Relaxed structures from a DFT study of interstitial Ni at the threading mixed (a+c) dislocation in GaN (P63mc)

They can include metastable forms and reference structures, such as a clean host or a free molecule. Learned potentials proposed many of the starting structures, and made any amorphous part.

The defect in the dipole's cell (Ga336N336Ni, charge -1, net moment 1 μB), relaxed in r2SCAN:
673
Lattice="19.2073 -19.3712 2.4399 18.9034 19.3712 -3.2153 0 0 10.3674" pbc="T T T"
N 21.736 9.213 -1.764
N 17.033 11.96 -1.789
N 23.37 11.993 -1.776
N 20.221 11.973 -1.718
N 15.723 14.798 -1.696
N 18.842 14.752 -1.598
N 21.981 14.759 -1.603
Ga 28.051 7.451 -1.527
Ga 13.746 10.083 -1.473
Ga 26.467 10.164 -1.375
N 20.667 17.538 -1.391
N 17.5 17.567 -1.379
Ga 15.324 7.259 -1.343
Ga 26.619 4.724 -1.165
Ga 24.923 7.427 -1.215
Ga 16.938 10.092 -1.218
Ga 23.322 10.158 -1.17
Ga 15.431 12.918 -1.209
Ga 24.964 12.917 -1.172
Ga 18.566 7.338 -1.122
Ga 21.769 7.388 -1.085
Ga 20.146 10.125 -1.119
Ga 18.634 12.888 -1.068
Ga 21.814 12.906 -1.058
Ga 23.501 4.659 -0.967
Ga 28.579 2.094 -0.865
Ga 20.332 4.611 -0.925
Ga 17.295 15.684 -0.912
Ga 20.433 15.672 -0.89
Ga 25.413 1.949 -0.762
Ga 22.271 1.875 -0.677
Ga 19.116 18.453 -0.67
Ga 35.34 0.961 -0.611
Ga 32.197 1.238 -0.638
Ga 19.12 1.826 -0.647
N 32.576 4.78 -0.39
N 7.089 4.65 -0.267
Ga 12.845 0.542 -0.127
Ga 34.169 3.768 -0.124
N 10.364 4.581 -0.092
Ga 9.886 0.847 0.041
N 8.872 7.405 -0.046
Ga 3.581 0.924 0.073
Ga 6.742 0.919 0.056
N 10.542 10.208 0.139
N 29.557 4.806 0.234
Ga 16.775 -3.799 0.298
Ga 5.454 3.704 0.277
Ga 8.662 3.673 0.347
N 12.133 7.315 0.26
N 13.742 4.395 0.436
N 27.989 7.476 0.413
Ga 7.219 6.481 0.464
N 13.777 10.11 0.502
N 32.029 -4.681 0.636
Ga 11.934 3.579 0.577
N 15.352 7.252 0.629
N 26.42 10.187 0.569
N 12.205 -4.772 0.721
Ga 31.189 4.079 0.688
Ga 10.434 6.42 0.666
N 24.899 7.424 0.731
N 16.952 10.098 0.747
Ga 15.399 -6.59 0.82
N 26.591 4.7 0.777
N 18.58 7.32 0.841
N 20.14 10.129 0.838
N 23.297 10.169 0.78
N 15.437 12.935 0.765
N 24.918 12.95 0.776
N 10.654 -7.437 0.879
N 17.125 4.494 0.929
Ga 29.614 6.606 0.862
N 21.767 7.377 0.868
Ga 12.1 9.2 0.922
N 18.622 12.909 0.893
N 21.784 12.93 0.896
Ga 31.481 -6.477 0.961
N 20.353 4.581 1.034
N 23.508 4.636 0.983
N 17.252 15.719 1.05
N 33.535 -1.693 1.059
N 28.632 2.018 1.087
Ga 13.684 6.284 1.055
Ga 28.031 9.275 1.05
N 20.39 15.708 1.065
N 7.57 -7.386 1.238
Ga 13.846 -4.058 1.179
N 25.445 1.908 1.195
Ga 13.784 11.962 1.224
Ga 12.285 -6.584 1.328
N 9.24 -4.665 1.27
N 30.284 -0.519 1.332
N 35.373 1.022 1.349
N 32.244 1.305 1.303
N 15.992 1.645 1.341
N 19.144 1.782 1.311
N 22.297 1.844 1.279
Ga 26.51 6.537 1.29
Ga 15.317 9.135 1.251
Ga 24.896 9.25 1.339
N 19.079 18.495 1.284
Ga 28.196 3.844 1.36
Ga 16.969 6.384 1.424
Ga 18.541 9.185 1.44
Ga 16.992 11.955 1.427
Ga 10.705 -9.241 1.49
N 6.191 -4.606 1.511
Ni 30.744 -3.759 1.539
Ga 33.435 -3.592 1.462
N 24.171 -0.905 1.542
N 27.255 -0.772 1.47
Ga 23.377 6.486 1.505
Ga 21.739 9.223 1.469
Ga 20.199 11.968 1.511
Ga 23.369 11.991 1.459
N 29.019 -3.397 1.627
N 11.203 -1.983 1.563
N 21.034 -0.957 1.613
Ga 15.575 3.52 1.574
Ga 25.123 3.755 1.638
Ga 20.201 6.446 1.551
Ga 18.794 14.735 1.639
Ga 21.953 14.746 1.632
Ga 15.624 14.76 1.575
N 8.071 -1.845 1.695
N 14.748 -1.363 1.692
N 17.873 -1.052 1.698
Ga 18.799 3.651 1.731
Ga 21.987 3.703 1.74
Ga 9.18 -6.503 1.781
N 26.099 -3.656 1.849
N 4.92 -1.827 1.783
Ga 35.171 -0.859 1.793
N 12.824 0.575 1.802
N 34.146 3.851 1.81
Ga 17.47 17.533 1.845
Ga 20.636 17.516 1.838
Ga 10.841 -3.821 1.85
N 22.957 -3.704 1.874
Ga 32.1 -0.642 1.861
Ga 27.104 1.087 1.901
N 19.833 -3.747 1.982
N 3.61 0.948 2.029
N 6.768 0.947 2.01
N 9.9 0.889 1.993
Ga 20.779 0.915 2.039
Ga 23.933 0.964 1.978
Ga 30.351 1.446 1.953
N 23.078 -14.721 2.133
N 24.802 -6.462 2.111
Ga 7.789 -3.704 2.145
Ga 28.915 -1.572 2.136
Ga 17.648 0.835 2.084
Ga 33.847 1.993 2.123
N 19.906 -14.725 2.198
N 23.269 -9.229 2.24
N 21.609 -6.491 2.151
N 16.751 -3.881 2.233
Ga 14.646 0.582 2.242
N 5.48 3.727 2.235
N 21.634 -11.983 2.266
N 24.835 -11.963 2.253
N 20.092 -9.253 2.342
N 26.495 -9.193 2.308
N 18.466 -6.542 2.349
N 28.068 -6.396 2.254
Ga 4.671 -3.687 2.279
Ga 22.666 -1.833 2.316
Ga 25.807 -1.774 2.251
N 8.693 3.708 2.31
N 16.786 -14.666 2.383
N 18.478 -11.976 2.426
Ga 19.521 -1.881 2.403
Ga 12.873 -1.394 2.401
Ga 9.713 -0.996 2.392
N 7.242 6.499 2.425
Ga 16.373 -2.036 2.516
Ga 3.373 -0.917 2.518
Ga 6.537 -0.923 2.469
N 11.962 3.604 2.533
N 31.071 3.767 2.501
Ga 19.619 -18.453 2.551
N 16.94 -9.261 2.606
Ga 21.447 -4.624 2.642
Ga 24.585 -4.582 2.578
Ga 27.786 -4.483 2.599
N 10.47 6.44 2.633
Ga 21.484 -15.682 2.736
N 15.342 -11.94 2.743
Ga 11.563 1.708 2.723
Ga 8.391 1.828 2.739
Ga 5.224 1.859 2.729
Ga 18.341 -15.684 2.844
Ga 23.232 -7.37 2.805
Ga 26.449 -7.309 2.849
N 15.34 -6.563 2.758
Ga 18.366 -4.687 2.831
Ga 2.057 1.85 2.754
N 29.552 6.544 2.799
Ga 20.067 -12.923 2.94
Ga 23.231 -12.902 2.855
Ga 21.699 -10.154 2.924
Ga 24.882 -10.114 2.9
Ga 20.083 -7.414 2.925
N 31.456 -6.455 2.912
Ga 32.678 4.677 2.854
N 12.128 9.205 2.896
N 13.794 -9.242 3.001
N 13.725 -3.776 2.996
Ga 7.108 4.627 2.955
N 13.74 6.299 3.032
N 27.981 9.246 2.991
Ga 18.554 -10.17 3.106
Ga 28.095 -10.098 3.051
Ga 10.365 4.543 3.12
Ga 16.942 -12.896 3.172
N 12.213 -11.895 3.185
Ga 16.967 -7.446 3.219
Ga 29.712 -7.272 3.202
N 26.455 6.495 3.233
Ga 8.859 7.4 3.172
N 15.336 9.157 3.22
N 13.762 12.047 3.187
N 12.222 -6.526 3.268
Ga 15.311 -4.726 3.316
N 28.099 3.75 3.299
N 24.867 9.235 3.285
Ga 15.419 -10.15 3.437
N 10.648 -9.205 3.431
N 33.372 -3.546 3.398
N 16.991 6.374 3.388
N 18.551 9.187 3.4
N 21.731 9.215 3.421
Ga 10.501 10.225 3.356
N 17 11.981 3.393
N 23.363 11.995 3.408
N 15.535 3.522 3.52
Ga 29.703 4.744 3.479
N 20.19 6.426 3.507
N 23.345 6.456 3.455
Ga 12.086 7.309 3.468
N 20.206 11.98 3.467
N 15.538 14.824 3.53
Ga 13.838 -12.809 3.583
Ga 31.698 -4.56 3.59
N 25.062 3.699 3.583
N 18.78 14.762 3.596
N 21.959 14.762 3.584
Ga 13.844 -7.449 3.661
N 9.119 -6.46 3.724
N 35.145 -0.821 3.748
N 18.763 3.621 3.69
N 21.94 3.662 3.693
Ga 13.768 4.423 3.668
Ga 28.051 7.449 3.657
Ga 13.705 10.149 3.718
N 10.743 -3.736 3.785
N 32.105 -0.621 3.799
Ga 15.312 7.282 3.841
Ga 26.466 10.163 3.809
N 20.653 17.537 3.794
N 17.473 17.565 3.802
Ga 12.275 -10.111 3.858
N 23.876 0.911 3.933
N 27.058 1.009 3.855
N 30.287 1.332 3.889
Ga 12.356 -4.727 3.968
N 17.601 0.792 4.033
N 20.727 0.866 3.992
Ga 26.622 4.719 4.019
Ga 24.923 7.426 3.969
Ga 16.924 10.107 3.966
Ga 23.319 10.159 4.014
Ga 15.388 12.931 3.992
Ga 24.961 12.917 4.012
Ga 10.72 -7.418 4.124
N 7.721 -3.653 4.09
N 28.924 -1.731 4.101
N 33.845 2.071 4.073
Ga 17.084 4.552 4.142
Ga 18.562 7.344 4.062
Ga 21.767 7.388 4.099
Ga 20.139 10.129 4.066
Ga 18.613 12.893 4.12
Ga 21.805 12.907 4.127
N 4.617 -3.646 4.23
N 25.772 -1.832 4.203
N 14.608 0.552 4.174
Ga 23.504 4.654 4.216
N 22.617 -1.886 4.269
Ga 33.509 -1.755 4.295
N 12.819 -1.322 4.336
Ga 28.59 2.081 4.323
Ga 20.332 4.613 4.259
Ga 17.197 15.691 4.271
Ga 20.399 15.673 4.295
N 19.47 -1.938 4.357
N 6.481 -0.876 4.424
N 9.654 -0.944 4.352
Ga 25.43 1.93 4.422
N 19.648 -18.42 4.508
Ga 7.595 -7.386 4.48
Ga 9.27 -4.691 4.515
N 24.57 -4.625 4.532
N 16.369 -2.116 4.465
N 3.325 -0.876 4.472
Ga 32.201 1.224 4.542
Ga 19.123 1.826 4.537
Ga 22.278 1.872 4.507
Ga 19.098 18.448 4.514
N 21.397 -4.669 4.591
N 27.832 -4.557 4.557
Ga 30.3 -0.545 4.581
Ga 35.348 0.963 4.576
Ga 15.974 1.721 4.563
N 21.504 -15.659 4.69
Ga 6.181 -4.621 4.749
Ga 27.3 -0.784 4.701
N 11.501 1.792 4.68
N 2.012 1.891 4.708
N 5.182 1.899 4.684
N 8.353 1.876 4.696
N 18.351 -15.648 4.794
N 23.24 -12.887 4.809
N 23.203 -7.39 4.76
N 26.438 -7.338 4.816
N 18.286 -4.747 4.774
Ga 11.151 -2.07 4.798
Ga 21.023 -0.921 4.842
Ga 24.173 -0.878 4.776
N 32.574 4.778 4.791
N 20.061 -12.906 4.889
N 21.682 -10.154 4.875
N 24.884 -10.116 4.859
N 20.032 -7.437 4.872
Ga 8.04 -1.878 4.922
Ga 14.724 -1.281 4.931
Ga 17.859 -0.991 4.921
N 7.091 4.653 4.918
N 28.121 -10.097 5.019
Ga 4.891 -1.849 5.013
N 16.914 -12.872 5.114
N 18.517 -10.17 5.051
Ga 22.962 -3.673 5.104
Ga 26.144 -3.621 5.067
Ga 12.846 0.542 5.056
Ga 34.167 3.766 5.058
N 10.364 4.584 5.092
N 8.874 7.413 5.14
N 16.895 -7.478 5.161
N 29.735 -7.266 5.173
Ga 19.831 -3.709 5.216
Ga 29.34 -3.481 5.207
Ga 9.887 0.848 5.225
Ga 6.743 0.92 5.24
Ga 18.103 -17.511 5.262
Ga 24.788 -6.424 5.34
N 15.19 -4.818 5.252
Ga 3.583 0.925 5.258
N 10.547 10.234 5.33
Ga 19.958 -14.759 5.432
Ga 23.113 -14.746 5.362
N 15.362 -10.166 5.378
Ga 21.611 -6.462 5.383
N 29.558 4.807 5.416
N 12.132 7.325 5.443
N 13.772 -12.847 5.522
Ga 21.664 -11.991 5.499
Ga 24.845 -11.967 5.479
Ga 23.276 -9.212 5.47
Ga 26.478 -9.175 5.53
Ga 28.022 -6.366 5.476
N 31.413 -4.394 5.473
Ga 16.777 -3.799 5.481
Ga 5.455 3.705 5.46
Ga 8.663 3.674 5.531
Ga 16.859 -14.72 5.623
Ga 20.119 -9.242 5.579
N 13.768 -7.484 5.601
Ga 18.489 -6.513 5.589
N 13.74 4.401 5.619
Ga 7.221 6.485 5.648
N 27.989 7.477 5.596
Ga 18.529 -11.994 5.665
N 13.755 10.155 5.682
N 12.211 -10.139 5.797
Ga 16.988 -9.272 5.848
Ga 11.934 3.581 5.76
Ga 10.435 6.425 5.849
N 15.344 7.269 5.81
N 26.419 10.188 5.753
N 12.204 -4.772 5.905
Ga 31.19 4.078 5.875
N 24.897 7.426 5.914
N 16.944 10.111 5.93
Ga 15.407 -11.979 5.984
Ga 15.398 -6.59 6.004
N 26.589 4.705 5.959
Ga 29.614 6.607 6.045
N 18.576 7.326 6.023
N 20.136 10.133 6.021
N 23.295 10.171 5.963
N 15.425 12.954 5.953
N 24.916 12.951 5.96
N 10.653 -7.437 6.063
Ga 31.321 -6.255 6.081
N 17.122 4.5 6.111
N 21.764 7.38 6.051
Ga 12.098 9.213 6.106
N 18.611 12.913 6.078
N 21.779 12.931 6.079
Ga 13.851 -9.274 6.245
N 20.351 4.584 6.217
N 23.505 4.64 6.165
Ga 13.683 6.291 6.237
Ga 28.031 9.275 6.234
N 17.199 15.728 6.221
N 20.371 15.708 6.247
N 33.48 -1.697 6.253
N 28.627 2.029 6.271
Ga 12.281 -11.938 6.428
N 7.567 -7.386 6.422
Ga 13.846 -4.059 6.362
N 25.438 1.917 6.375
Ga 15.305 9.158 6.427
Ga 13.737 12.04 6.36
Ga 12.284 -6.585 6.512
N 9.237 -4.665 6.455
N 30.271 -0.506 6.507
N 35.361 1.012 6.536
N 32.233 1.326 6.482
N 15.991 1.646 6.524
N 19.142 1.785 6.494
N 22.295 1.847 6.462
Ga 28.194 3.853 6.542
Ga 26.509 6.541 6.474
Ga 24.894 9.252 6.522
N 19.066 18.493 6.468
Ga 33.09 -3.59 6.572
N 27.241 -0.752 6.631
Ga 16.965 6.391 6.605
Ga 18.535 9.191 6.622
Ga 16.978 11.968 6.615
Ga 23.366 11.992 6.643
Ga 10.704 -9.242 6.674
N 6.183 -4.606 6.696
N 11.202 -1.983 6.747
N 24.168 -0.901 6.726
Ga 20.198 6.449 6.734
Ga 23.375 6.489 6.688
Ga 21.736 9.225 6.651
Ga 20.192 11.973 6.694
Ga 15.526 14.794 6.705
N 21.032 -0.955 6.796
Ga 15.576 3.521 6.758
Ga 25.12 3.761 6.818
Ga 18.759 14.743 6.811
Ga 21.941 14.748 6.812
N 8.068 -1.846 6.878
N 14.748 -1.363 6.876
N 17.872 -1.051 6.881
Ga 18.798 3.654 6.914
Ga 21.985 3.706 6.922
Ga 9.179 -6.504 6.965
Ga 10.839 -3.821 7.034
N 26.069 -3.651 7.01
N 29.087 -3.379 7.026
N 4.914 -1.828 6.967
Ga 35.138 -0.875 6.978
Ga 32.078 -0.613 7.05
N 12.824 0.573 6.986
N 34.146 3.855 6.993
Ga 17.452 17.532 7.026
Ga 20.627 17.516 7.02
N 22.95 -3.703 7.056
Ga 27.092 1.094 7.074
Ga 30.337 1.451 7.134
N 18.059 -17.461 7.216
N 19.83 -3.746 7.165
N 3.607 0.947 7.213
N 6.766 0.946 7.194
N 9.899 0.888 7.176
Ga 20.777 0.917 7.221
Ga 23.931 0.967 7.16
N 23.079 -14.72 7.317
N 21.608 -6.491 7.335
N 24.8 -6.461 7.3
Ga 7.784 -3.705 7.329
Ga 28.896 -1.558 7.318
Ga 17.647 0.836 7.267
Ga 33.842 1.997 7.305
N 19.907 -14.724 7.382
N 21.634 -11.982 7.45
N 24.835 -11.963 7.437
N 23.268 -9.229 7.424
N 28.055 -6.401 7.439
N 16.75 -3.881 7.417
Ga 25.809 -1.769 7.426
Ga 14.645 0.582 7.425
N 5.48 3.726 7.418
N 20.091 -9.253 7.526
N 26.492 -9.191 7.493
N 18.465 -6.542 7.533
Ga 4.658 -3.687 7.464
Ga 22.663 -1.832 7.497
N 8.692 3.706 7.493
N 16.786 -14.667 7.567
N 18.477 -11.976 7.609
Ga 19.52 -1.881 7.586
Ga 12.873 -1.394 7.585
Ga 9.711 -0.997 7.576
N 7.243 6.499 7.608
Ga 19.623 -18.452 7.737
Ga 27.753 -4.479 7.74
Ga 16.372 -2.035 7.699
Ga 3.365 -0.919 7.702
Ga 6.534 -0.924 7.652
N 11.963 3.602 7.716
N 31.072 3.781 7.687
N 16.939 -9.261 7.79
Ga 21.442 -4.624 7.825
Ga 24.575 -4.579 7.763
N 10.47 6.435 7.816
Ga 21.485 -15.682 7.92
N 15.342 -11.941 7.926
N 15.339 -6.562 7.942
Ga 11.562 1.706 7.906
Ga 2.053 1.847 7.938
Ga 8.39 1.826 7.923
Ga 5.222 1.858 7.913
Ga 18.343 -15.683 8.029
Ga 23.231 -12.901 8.039
Ga 23.231 -7.371 7.99
Ga 26.45 -7.308 8.043
Ga 18.364 -4.687 8.015
Ga 32.68 4.682 8.039
N 29.552 6.549 7.982
Ga 20.068 -12.922 8.124
Ga 21.699 -10.154 8.108
Ga 24.882 -10.114 8.085
Ga 20.082 -7.415 8.109
N 31.417 -6.255 8.072
Ga 7.107 4.627 8.138
N 12.137 9.189 8.081
Ga 28.1 -10.085 8.233
N 13.794 -9.242 8.184
N 13.724 -3.776 8.179
N 13.743 6.29 8.216
N 27.982 9.248 8.174
Ga 18.554 -10.17 8.29
Ga 10.364 4.54 8.303
N 13.862 11.931 8.329
Ga 16.942 -12.897 8.356
N 12.213 -11.895 8.368
Ga 16.967 -7.446 8.403
Ga 29.735 -7.219 8.372
N 26.455 6.499 8.416
Ga 8.86 7.398 8.354
N 15.367 9.118 8.397
N 12.221 -6.526 8.451
Ga 15.31 -4.725 8.5
N 28.098 3.763 8.48
N 24.869 9.236 8.468
Ga 10.507 10.217 8.531
Ga 15.418 -10.15 8.621
N 10.648 -9.205 8.615
N 33.171 -3.549 8.552
N 17.001 6.361 8.57
N 23.345 6.458 8.638
N 18.563 9.177 8.582
N 15.536 3.519 8.705
Ga 29.703 4.75 8.663
N 20.194 6.423 8.69
Ga 12.087 7.297 8.651
Ga 13.838 -12.81 8.766
Ga 13.844 -7.449 8.845
N 25.056 3.712 8.764
N 9.118 -6.46 8.907
N 35.122 -0.827 8.931
N 18.765 3.618 8.873
N 21.938 3.664 8.876
Ga 13.767 4.416 8.851
Ga 12.275 -10.111 9.042
N 10.742 -3.736 8.968
N 32.08 -0.597 8.99
N 27.029 1.047 9.034
Ga 31.446 -4.377 9.125
N 23.867 0.919 9.116
N 30.285 1.364 9.077
Ga 12.355 -4.727 9.151
N 17.599 0.792 9.217
N 20.722 0.867 9.175
Ga 10.72 -7.418 9.307
N 7.718 -3.654 9.274
N 28.826 -1.565 9.255
N 33.843 2.076 9.256
Ga 17.088 4.545 9.327
N 4.61 -3.646 9.413
N 25.746 -1.82 9.386
N 14.606 0.552 9.358
N 19.464 -1.938 9.54
N 22.602 -1.885 9.45
Ga 33.469 -1.757 9.461
N 12.818 -1.322 9.52
N 9.652 -0.945 9.535
N 16.367 -2.116 9.649
N 6.478 -0.876 9.607
N 19.642 -18.424 9.692
Ga 7.594 -7.386 9.664
Ga 9.268 -4.691 9.699
N 24.539 -4.622 9.719
N 27.704 -4.552 9.7
N 3.319 -0.877 9.655
Ga 15.973 1.72 9.748
N 21.385 -4.671 9.775
Ga 30.277 -0.509 9.771
N 21.503 -15.66 9.874
N 23.206 -7.391 9.944
Ga 6.177 -4.62 9.931
Ga 29.247 -3.387 9.89
Ga 27.237 -0.726 9.891
N 11.5 1.791 9.863
N 2.009 1.889 9.891
N 5.18 1.898 9.867
N 8.352 1.874 9.879
N 18.349 -15.651 9.978
N 23.241 -12.887 9.993
N 24.888 -10.115 10.043
N 26.454 -7.333 10.009
N 18.282 -4.748 9.958
Ga 11.15 -2.071 9.981
Ga 21.015 -0.919 10.025
Ga 24.153 -0.872 9.955
N 20.061 -12.907 10.073
N 21.683 -10.154 10.059
N 20.033 -7.438 10.056
Ga 8.038 -1.879 10.105
Ga 14.722 -1.282 10.114
Ga 17.856 -0.991 10.105
N 18.518 -10.17 10.235
N 28.127 -10.096 10.201
Ga 4.887 -1.849 10.195
N 16.915 -12.871 10.297
N 16.895 -7.478 10.345
Ga 22.944 -3.671 10.288
Ga 26.104 -3.613 10.257
Ga 18.095 -17.516 10.445
N 29.786 -7.256 10.361
N 15.189 -4.818 10.436
Ga 19.824 -3.708 10.4
Ga 23.113 -14.746 10.546
Ga 24.793 -6.421 10.519
Ga 19.957 -14.76 10.616
N 15.363 -10.165 10.561
Ga 21.612 -6.462 10.566
Ga 28.045 -6.327 10.65
N 13.774 -12.843 10.705
Ga 21.665 -11.991 10.683
Ga 24.846 -11.966 10.663
Ga 23.277 -9.212 10.654
Ga 26.484 -9.171 10.713
Ga 16.859 -14.719 10.807
Ga 18.53 -11.994 10.848
Ga 20.12 -9.243 10.762
N 13.768 -7.484 10.784
Ga 18.489 -6.513 10.773
N 12.212 -10.137 10.981
Ga 16.988 -9.272 11.031
Ga 15.409 -11.978 11.168
Ga 13.852 -9.274 11.428
Ga 12.282 -11.936 11.611
N 18.054 -17.464 12.399
